Relaxed surfaces of Ga3OBr5 (P-1)

Miller indices refer to the conventional cell with roughly a = 8.7 Å, b = 9.8 Å, c = 6.6 Å, alpha = 92.7°, beta = 73.1°, gamma = 107.6°. A slab's termination, or an adsorbate's site, needn't be the most stable one. Unless it was free, the lattice is the bulk crystal's, which may come from another functional.

A (010) slab (20 Br, 12 Ga and 4 O atoms), relaxed in r2SCAN+rVV10 with the first 18 atoms held:
36
Lattice="6.7538 0 0 2.5656 8.3472 0 0 0 31.6593" pbc="T T F"
Br 2.755 2.262 11.609
Ga 1.487 4.184 11.624
Br 6.065 3.9 12.291
O 2.396 5.63 12.423
Ga 5.173 1.442 14.021
Br 3.597 8.32 13.966
Ga 2.437 6.286 14.15
Br 6.983 6.758 14.716
Br 3.515 4.741 15.496
Br 6.77 3.152 16.163
Br 3.302 1.135 16.943
Ga 1.094 1.607 17.51
Ga 5.112 6.451 17.638
Br 2.501 7.92 17.693
O 1.136 2.263 19.236
Br 4.221 3.993 19.368
Ga 2.045 3.709 20.035
Br 7.53 5.631 20.05
Br 7.356 6.333 7.079
Br 3.728 4.04 7.613
Ga 1.563 4.645 8.277
Br 7.168 2.583 8.424
Ga 3.074 1.34 8.661
O 1.677 5.183 10.048
Br 4.707 6.929 10.091
Ga 2.567 6.643 10.836
Br 5.483 0.22 10.919
Br 4.802 7.673 20.741
Ga 0.964 1.25 20.823
Br 5.578 0.964 21.568
O 1.854 2.71 21.611
Ga 7.212 6.553 22.999
Br 3.117 5.31 23.236
Ga 1.968 3.248 23.382
Br 6.558 3.853 24.046
Br 2.93 1.56 24.58

A (001) slab (20 Br, 12 Ga and 4 O atoms), relaxed in r2SCAN+rVV10 with the first 10 atoms held:
36
Lattice="8.7325 0 0 -2.961 9.2 0 0 0 25.1744" pbc="T T F"
Br 1.777 4.569 10.812
Br 7.917 0.685 10.963
Br -1.732 6.048 11.612
Br 1.269 8.472 11.557
Ga 3.881 6.748 11.753
Ga -0.889 3.193 13.421
Br 1.722 1.469 13.617
Br 4.724 3.894 13.562
Br 6.768 0.057 14.211
Br 1.214 5.373 14.362
Br 2.807 3.725 7.125
Br -0.228 1.175 7.154
Ga 5.789 2.789 7.176
Br 1.758 9.012 7.684
Br -0.836 5.056 7.918
Br 4.514 6.708 8.843
O -1.278 8.224 9.137
Ga 0.653 0.598 9.193
Ga -1.932 6.506 9.341
Ga 2.915 3.162 9.373
Ga 0.372 9.055 9.521
O 2.295 1.437 9.586
Br 5.202 2.966 9.951
Br -2.21 6.975 15.223
O 0.696 8.505 15.588
Ga 2.619 0.887 15.653
Ga 4.923 3.435 15.833
Ga 0.077 6.78 15.802
Ga 5.3 0.144 15.981
O 4.27 1.718 16.037
Br 7.21 3.233 16.331
Br 3.828 4.886 17.257
Br 1.233 0.93 17.491
Br 0.184 6.216 18.049
Ga 5.935 7.153 17.999
Br 3.22 8.767 18.021

A (01-1) slab (20 Br, 12 Ga and 4 O atoms), relaxed in r2SCAN+rVV10 with the first 18 atoms held:
36
Lattice="8.7325 0 0 -0.9768 11.4397 0 0 0 26.6785" pbc="T T F"
Ga 3.32 3.623 11.107
O 1.67 2.717 11.226
Br 7.917 5.106 11.821
Br 7.479 1.264 11.856
Br 1.214 10.895 11.985
Br 4.724 9.222 12.158
Ga 1.031 1.42 12.376
Ga 7.843 8.564 12.436
Br 4.23 4.275 13.108
Br 1.722 7.251 13.57
Ga 6.842 2.962 14.242
Ga 4.921 10.106 14.302
Br 1.229 2.304 14.52
Br 4.738 0.631 14.694
Br 7.206 10.262 14.822
Br 6.768 6.42 14.858
O 4.282 8.809 15.453
Ga 2.633 7.903 15.572
Br 2.813 5.551 6.945
Ga 5.56 4.599 7.613
Br -0.228 3.449 8.365
Ga 2.831 6.338 9.153
Br 1.511 8.157 9.537
Br 4.727 2.578 9.586
Br 5.145 6.535 9.643
O 2.3 4.956 10.253
Ga 0.648 4.055 10.393
Ga 5.305 7.471 16.286
O 3.653 6.57 16.425
Br 0.808 4.991 17.036
Br 4.442 3.369 17.142
Br 1.225 8.948 17.092
Ga 3.122 5.188 17.526
Br 6.181 8.077 18.313
Ga 0.393 6.927 19.065
Br 3.139 5.975 19.734

A (101) slab (20 Br, 12 Ga and 4 O atoms), relaxed in r2SCAN+rVV10 with the first 14 atoms held:
36
Lattice="9.339 0 0 -2.3832 9.3663 0 0 0 26.2144" pbc="T T F"
Br 7.068 7.695 10.826
Ga 4.781 7.629 11.09
Ga 6.908 1.564 11.442
Ga 1.352 1.385 11.685
Br 5.044 2.833 11.965
Br -0.998 4.891 12.895
Br 4.059 6.577 12.996
Br 0.766 8.69 13.219
Br 8.207 1.01 13.319
Br 2.164 3.068 14.249
Ga 5.857 4.516 14.529
Ga 0.3 4.337 14.772
Ga 0.044 7.639 15.125
Br 7.096 7.572 15.389
Br 2.079 5.901 6.961
Br 6.175 0.449 7.254
Br 5.337 4.238 8.372
Ga 3.477 5.471 8.796
Ga -0.15 5.777 8.895
Ga 3.121 8.796 9.152
O 3.904 7.117 9.509
Br 0.81 8.674 9.453
Br 8.353 2.467 9.849
Br 1.973 4.577 10.409
O 3.965 9.301 10.773
O 0.86 5.966 15.441
Br 5.235 1.324 15.805
Br 8.194 3.434 16.366
O 0.921 8.15 16.705
Br 4.015 6.594 16.762
Ga 1.704 6.471 17.062
Ga 7.358 0.124 17.32
Ga 3.731 0.43 17.418
Br 1.871 1.663 17.842
Br 1.033 5.452 18.96
Br 5.129 0 19.253

A (1-11) slab (20 Br, 12 Ga and 4 O atoms), relaxed in r2SCAN+rVV10 with the first 14 atoms held:
36
Lattice="9.339 0 0 3.9269 10.1257 0 0 0 25.9571" pbc="T T F"
Ga 9.639 9.692 10.777
Br 9.451 2.511 11.092
Br 11.503 8.356 11.096
Ga 7.164 2.611 11.346
Br 8.207 6.144 11.546
Br 3.149 4.717 12.451
Br 8.227 9.917 12.614
Br 5.291 7.8 13.343
Br 6.442 2.873 13.506
Br 1.385 1.447 14.412
Ga 2.427 4.98 14.612
Br 9.479 5.08 14.865
Br 11.355 9.36 14.862
Ga 3.88 8.024 15.18
Br 6.165 2.196 6.96
Br 8.402 5.331 7.866
Br 8.342 9.032 8.941
Ga 5.486 2.436 9.101
Br 3.184 2.515 9.422
Br 5.078 6.815 9.356
Ga 6.942 5.477 9.659
O 6.362 3.781 10.107
Ga 10.633 5.444 10.063
O 6.273 1.271 10.372
Ga 6.02 9.787 10.564
Ga 7.498 7.93 15.393
O 3.318 6.32 15.585
Ga 8.297 2.147 15.894
O 3.229 3.81 15.85
Ga 2.649 2.114 16.299
Br 6.408 5.076 16.535
Br 4.513 0.776 16.602
Ga 4.106 5.155 16.857
Br 5.176 8.685 17.016
Br 1.189 2.26 18.092
Br 3.426 5.395 18.997

A (1-10) slab (20 Br, 12 Ga and 4 O atoms), relaxed in r2SCAN+rVV10 with the first 12 atoms held:
36
Lattice="6.7538 0 0 -2.0324 10.6686 0 0 0 26.9456" pbc="T T F"
Br 2.097 2.603 10.994
Ga 1.079 6.146 11.134
Br 3.255 6.577 11.718
Ga 6.24 1.81 12.232
Br -0.949 9.766 12.619
Br -0.19 5.158 12.783
Br 3.822 3.473 14.163
Br 2.549 9.534 14.327
Ga 4.146 6.821 14.714
Br 0.377 2.054 15.228
Ga 2.553 2.485 15.811
Br 1.534 6.028 15.951
Br 1.956 3.047 7.117
Br 1.59 7.883 7.149
Br 4.855 6.261 7.689
Ga 3.691 0.231 7.751
Ga 0.132 6.741 8.552
Br -1.044 10.264 8.747
Ga 0.95 3.49 9.136
Br 5.479 2.8 9.327
O 0.975 5.309 9.453
O 0.169 7.554 10.275
Br 2.287 10.144 10.484
Ga 0.075 9.353 10.598
Ga 1.525 9.947 16.347
Br -0.687 9.155 16.462
O 3.463 1.077 16.671
O 2.657 3.322 17.492
Br 4.907 5.831 17.618
Ga 2.682 5.141 17.809
Br 2.644 9.036 18.198
Ga 3.5 1.89 18.393
Ga -0.059 8.4 19.195
Br 5.53 2.37 19.256
Br 2.042 0.748 19.796
Br 1.676 5.584 19.829

A (111) slab (30 Br, 18 Ga and 6 O atoms), relaxed in r2SCAN+rVV10 with the first 34 atoms held:
54
Lattice="9.339 0 0 0.6457 12.075 0 0 0 30.7894" pbc="T T F"
Ga 7.81 7.19 11.336
Br 2.03 3.918 11.566
Br 5.193 1.666 11.851
O 6.987 8.794 11.891
Br 8.966 11.467 12.289
Br 7.088 5.338 12.481
Ga 8.885 2.79 12.806
Ga 3.329 2.515 12.93
Ga 7.554 9.894 13.263
Ga 1.997 9.619 13.388
Br 3.795 7.07 13.712
Br 1.917 0.942 13.905
O 3.896 3.615 14.302
Br 5.69 10.743 14.342
Br 8.852 8.49 14.628
Ga 3.073 5.219 14.857
Br 0.786 5.031 15.054
Br 7.068 3.464 15.735
Ga 4.781 3.276 15.932
Br 8.341 0.005 16.162
Br 2.809 9.827 16.447
O 3.958 4.88 16.487
Br 5.937 7.553 16.885
Br 4.059 1.425 17.077
Ga 6.502 10.951 17.401
Ga 0.945 10.676 17.526
Ga 4.525 5.98 17.859
Ga 8.307 5.705 17.984
Br 0.766 3.157 18.308
Br 8.873 9.103 18.5
Br 2.661 6.829 18.938
O 1.513 11.776 18.898
Br 5.823 4.577 19.224
Ga 9.383 1.305 19.453
Br 5.374 7.638 6.791
Br 8.176 4.991 7.919
Ga 2.884 7.113 8.305
Ga 6.376 6.292 8.431
Br 6.918 10.942 9.034
Br 4.545 5.094 9.327
O 6.896 7.494 9.729
Ga 6.181 9.166 10.217
Br 3.849 9.036 10.371
Br 0.756 7.443 11.112
Br 7.098 1.052 19.677
Br 4.65 11.534 20.418
Ga 2.319 11.404 20.573
O 0.958 1.001 21.06
Br 3.308 3.401 21.462
Br 1.582 9.628 21.756
Ga 1.478 2.203 22.359
Ga 4.97 1.382 22.485
Br 9.017 3.504 22.871
Br 2.48 0.857 23.999

A (10-1) slab (30 Br, 18 Ga and 6 O atoms), relaxed in r2SCAN+rVV10 with the first 24 atoms held:
54
Lattice="9.6648 0 0 3.048 12.1341 0 0 0 28.4623" pbc="T T F"
Br 5.307 1.652 11.389
Br 10.709 10.651 11.445
Br 1.028 0.654 11.529
Br 3.95 8.333 12.514
Br 6.982 10.47 12.598
Br 9.336 7.335 12.654
Ga 4.79 0.411 13.289
Br 3.919 4.672 13.349
Br 7.79 3.673 13.602
Ga 1.527 0.877 13.766
O 3.349 1.256 14.078
Ga 6.36 6.435 14.224
Ga 10.958 9.593 14.238
O 1.257 2.638 14.384
Ga 3.078 3.017 14.696
Br 6.48 0.221 14.86
Br 3.735 11.356 15.113
Ga 9.48 3.483 15.173
Br 7.983 8.693 15.809
Br 10.337 5.558 15.865
Br 3.704 7.695 15.948
Br 3.577 3.24 16.933
Br 6.609 5.377 17.017
Br 8.963 2.242 17.073
Br 5.984 6.615 6.993
Br 10.715 5.709 7.184
Br 4.485 3.317 8.344
Ga 5.135 5.482 8.775
Br 4.287 9.75 8.948
Br 8.134 8.845 9.219
Ga 1.84 5.976 9.28
O 3.676 6.344 9.547
Ga 6.685 11.416 9.883
O 11.277 7.724 9.981
Ga 3.44 8.06 10.269
Ga 8.137 3.145 10.363
Br 6.715 5.542 10.602
Br 1.116 4.354 10.8
Ga 9.845 8.583 10.752
Ga 7.474 7.445 17.71
Br 6.537 11.674 17.662
Br 10.603 10.486 17.86
Ga 6.133 0.749 18.1
Ga 4.214 7.968 18.193
O 6.041 8.304 18.481
Ga 10.633 4.612 18.579
O 3.978 9.684 18.916
Br 9.185 7.183 19.243
Ga 5.814 10.052 19.182
Br 3.367 6.278 19.515
Ga 12.184 10.546 19.687
Br 9.785 0.577 20.118
Br 6.604 10.319 21.279
Br 11.335 9.413 21.47

A (011) slab (20 Br, 12 Ga and 4 O atoms), relaxed in r2SCAN+rVV10 with the first 18 atoms held:
36
Lattice="8.7325 0 0 3.7873 11.0348 0 0 0 26.7245" pbc="T T F"
Br 2.739 0.503 10.835
Ga 4.436 7.879 10.756
Ga 1.897 3.876 11.036
O 6.086 8.299 11.567
Br 8.018 5.39 11.884
Br 2.972 6.883 12.228
Br 7.963 1.235 12.348
Ga 6.725 9.822 12.395
Br 9.01 9.386 12.719
Br 4.518 1.971 14.006
Ga 6.803 1.536 14.329
Br 5.565 10.123 14.376
Br 1.823 4.475 14.496
Br 5.51 5.968 14.84
O 7.442 3.059 15.157
Ga 2.898 7.481 15.689
Br 10.788 10.855 15.89
Ga 9.091 3.479 15.969
Br 6.342 4.421 7.41
Br 2.62 5.325 8.551
Ga 4.895 5.004 9.066
Br 8.525 8.109 9.094
Br 3.525 9.517 9.436
O 5.447 6.611 9.806
Ga 9.563 10.901 10.326
Ga 7.111 7.053 10.575
Br 4.86 3.46 10.84
Br 8.668 7.898 15.885
Ga 6.417 4.305 16.15
Ga 3.964 0.456 16.399
O 8.08 4.746 16.918
Br 1.27 1.841 17.289
Br 5.003 3.249 17.63
Ga 8.632 6.354 17.658
Br 2.175 6.033 18.174
Br 7.186 6.937 19.314

A (1-20) slab (30 Br, 18 Ga and 6 O atoms), relaxed in r2SCAN+rVV10 with the first 34 atoms held:
54
Lattice="6.7538 0 0 2.1558 16.5489 0 0 0 31.0502" pbc="T T F"
Br 3.157 13.543 11.546
Br 2.016 0.858 11.607
O 4.358 10.45 11.757
Ga 5.267 8.803 11.896
Br 7.443 8.938 12.609
Ga 4.316 11.954 12.829
Br 3.998 7.197 12.951
Br 6.524 12.661 13.037
Br 7.64 16.164 13.376
Br 1.256 5.079 13.462
Ga 0.938 0.322 13.585
Br 4.566 3.338 13.804
Ga 6.741 3.473 14.517
O 0.896 1.826 14.656
Br 3.239 11.418 14.806
Br 4.253 15.281 14.867
Ga 1.58 7.855 15.413
Ga 8.395 14.029 15.637
Br 5.723 6.603 16.183
Br 6.737 10.466 16.244
O 6.924 3.509 16.394
Ga 1.079 1.862 16.533
Br 3.255 1.997 17.246
Ga 6.882 5.013 17.466
Br 6.564 0.256 17.588
Br 2.336 5.72 17.674
Br 3.451 9.223 18.013
Br 5.978 14.687 18.099
Ga 5.659 9.93 18.222
Br 2.533 12.946 18.441
Ga 4.709 13.081 19.154
O 5.618 11.434 19.293
Br 5.804 4.477 19.443
Br 6.819 8.341 19.504
Br 6.136 7.933 6.917
Br 2.968 6.513 8.761
Ga 5.173 7.324 8.873
Br 2.235 10.384 8.905
Br 5.729 12.09 9.049
Ga 4.28 10.448 9.852
O 5.132 8.774 10.032
Br 6.289 5.662 10.153
Ga 5.844 14.484 10.825
Ga 3.66 4.791 10.99
Ga 4.161 0.544 20.06
Ga 4.132 7.4 20.225
Br 3.687 16.222 20.897
O 4.844 13.11 21.018
Ga 5.696 11.436 21.198
Br 4.246 9.794 22.001
Br 7.741 11.5 22.145
Ga 4.803 14.56 22.177
Br 7.008 15.371 22.289
Br 3.84 13.951 24.133

A (100) slab (20 Br, 12 Ga and 4 O atoms), relaxed in r2SCAN+rVV10 with the first 22 atoms held:
36
Lattice="6.7538 0 0 0.5332 9.65 0 0 0 31.9243" pbc="T T F"
Br 1.083 6.803 11.33
O 2.202 3.605 11.418
O 2.929 1.47 12.555
Br 4.581 7.922 12.642
Ga 3.111 3.284 13.039
Br 5.287 4.006 13.106
Ga 2.97 0.024 13.704
Br 1.296 9.278 14.326
Br 1.843 3.854 14.874
Ga 6.178 6.402 14.922
Br 4.13 0.818 15.586
Br 3.567 6.795 16.338
Ga 1.518 1.212 17.002
Br 5.854 3.759 17.05
Br 6.934 7.985 17.599
Ga 4.726 7.589 18.22
Br 2.41 3.607 18.818
Ga 4.585 4.329 18.886
Br 3.648 9.341 19.282
O 4.768 6.143 19.37
O 5.494 4.008 20.507
Br 6.614 0.81 20.594
Ga 3.712 3.616 7.507
Br 1.038 4.268 8.339
Br 3.417 1.294 9.129
Br 4.314 5.44 9.536
Ga 2.108 5.067 10.31
Br 6.666 0.991 10.724
Ga 2.011 1.785 10.947
Ga 5.686 5.828 20.977
Br 1.031 6.622 21.2
Ga 5.589 2.546 21.614
Br 3.383 2.173 22.388
Br 4.28 6.319 22.795
Br 6.658 3.346 23.586
Ga 3.985 3.997 24.417

A (110) slab (20 Br, 12 Ga and 4 O atoms), relaxed in r2SCAN+rVV10 with the first 22 atoms held:
36
Lattice="6.7538 0 0 3.0987 14.5526 0 0 0 29.0645" pbc="T T F"
Ga 2.02 5.27 11.422
Br 6.598 4.629 11.76
Br 5.287 8.312 12.031
Ga 6.178 11.311 12.243
Ga 3.111 7.671 12.369
O 2.929 5.887 12.955
Br 3.567 12.415 13.214
Br 8.596 9.151 13.595
Br 6.934 14.099 13.62
Br 0.55 1.603 14.289
Ga 4.726 14.107 14.357
Ga 2.97 5.305 14.708
Br 4.048 3.257 14.776
Br 7.516 5.312 15.445
Br 5.854 10.261 15.469
Br 4.13 6.997 15.851
O 4.768 13.525 16.109
Ga 4.585 11.741 16.695
Ga 8.272 8.101 16.821
Br 2.41 11.1 17.033
Br 4.754 0.23 17.304
Ga 5.677 14.142 17.642
Ga 3.528 5.03 7.488
Br 7.646 6.129 7.909
Br 4.211 7.681 8.195
Ga 2.05 7.78 9.152
Br 7.898 9.873 9.218
Br 3.346 3.89 10.08
O 2.225 7.064 10.825
O 5.472 12.348 18.24
Br 1.252 0.969 18.985
Br 6.553 9.539 19.847
Ga 5.646 11.632 19.913
Br 3.485 11.73 20.869
Br 6.805 13.283 21.155
Ga 4.168 14.382 21.577
